Relaxed structures: CdPSe3 on SnSe2

In the stack, the two sheets are strained by up to about 3% to share a cell.

The stack (Cd8P8Se50Sn13), relaxed in r2SCAN+rVV10:
79
Lattice="13.4144 0 0 -6.7072 11.6172 0 0 0 24.2583" pbc="T T F"
Se 11.351 0.595 6.967
Se 1.545 1.493 6.967
Se 5.158 2.384 6.97
Se 8.772 3.275 6.971
Se -1.034 4.165 6.967
Se 2.578 5.063 6.969
Se 6.191 5.958 6.973
Se -3.614 6.849 6.966
Se -0.001 7.743 6.961
Se 3.615 8.64 6.968
Se 7.224 9.534 6.967
Se -2.583 10.429 6.964
Se 1.034 11.32 6.964
Sn -0.001 0.001 8.578
Sn 3.61 0.896 8.579
Sn 7.225 1.786 8.58
Sn 10.834 2.679 8.583
Sn 1.029 3.573 8.581
Sn 4.642 4.468 8.584
Sn 8.255 5.362 8.584
Sn -1.55 6.253 8.573
Sn 2.064 7.148 8.575
Sn 5.676 8.043 8.583
Sn -4.129 8.939 8.576
Sn -0.516 9.831 8.569
Sn 3.097 10.723 8.578
Se 5.686 0.301 10.188
Se 9.29 1.182 10.197
Se -0.522 2.081 10.199
Se 3.095 2.982 10.198
Se 6.711 3.873 10.195
Se 10.311 4.768 10.197
Se 0.502 5.657 10.185
Se 4.125 6.546 10.197
Se 7.74 7.455 10.196
Se -2.065 8.348 10.176
Se 1.546 9.223 10.181
Se 5.164 10.122 10.194
Se -4.639 11.034 10.191
Se 4.68 0.078 13.742
Se 11.397 0.093 13.738
Se 1.4 2.227 13.739
Se 8.102 2.231 13.732
Se -1.794 4.01 13.73
Se 4.902 4.008 13.736
Se 8.043 5.888 13.733
Se 4.748 8.043 13.734
Se -5.16 9.803 13.746
Se 1.351 5.894 13.759
Se -1.953 8.03 13.77
Se 1.549 9.828 13.762
P 0.315 4.042 14.361
P 7.017 4.043 14.357
P -3.047 9.849 14.368
P 3.669 9.858 14.362
Cd 0.31 0.171 15.427
Cd 7.02 0.172 15.429
Cd -3.045 5.977 15.429
Cd 3.666 5.977 15.427
Cd 3.663 2.108 15.542
Cd 10.37 2.104 15.541
Cd 7.018 7.914 15.542
Cd 0.31 7.914 15.55
P 0.311 4.041 16.607
P 7.016 4.042 16.604
P -3.047 9.85 16.611
P 3.665 9.852 16.608
Se 2.575 0.047 17.226
Se 9.286 0.047 17.228
Se -0.716 2.194 17.224
Se 5.992 2.193 17.223
Se 2.424 4.076 17.228
Se 9.13 4.077 17.223
Se -0.777 5.852 17.225
Se 5.93 5.855 17.224
Se -4.07 8.002 17.229
Se 2.641 8.003 17.224
Se -0.932 9.889 17.226
Se 5.778 9.887 17.225
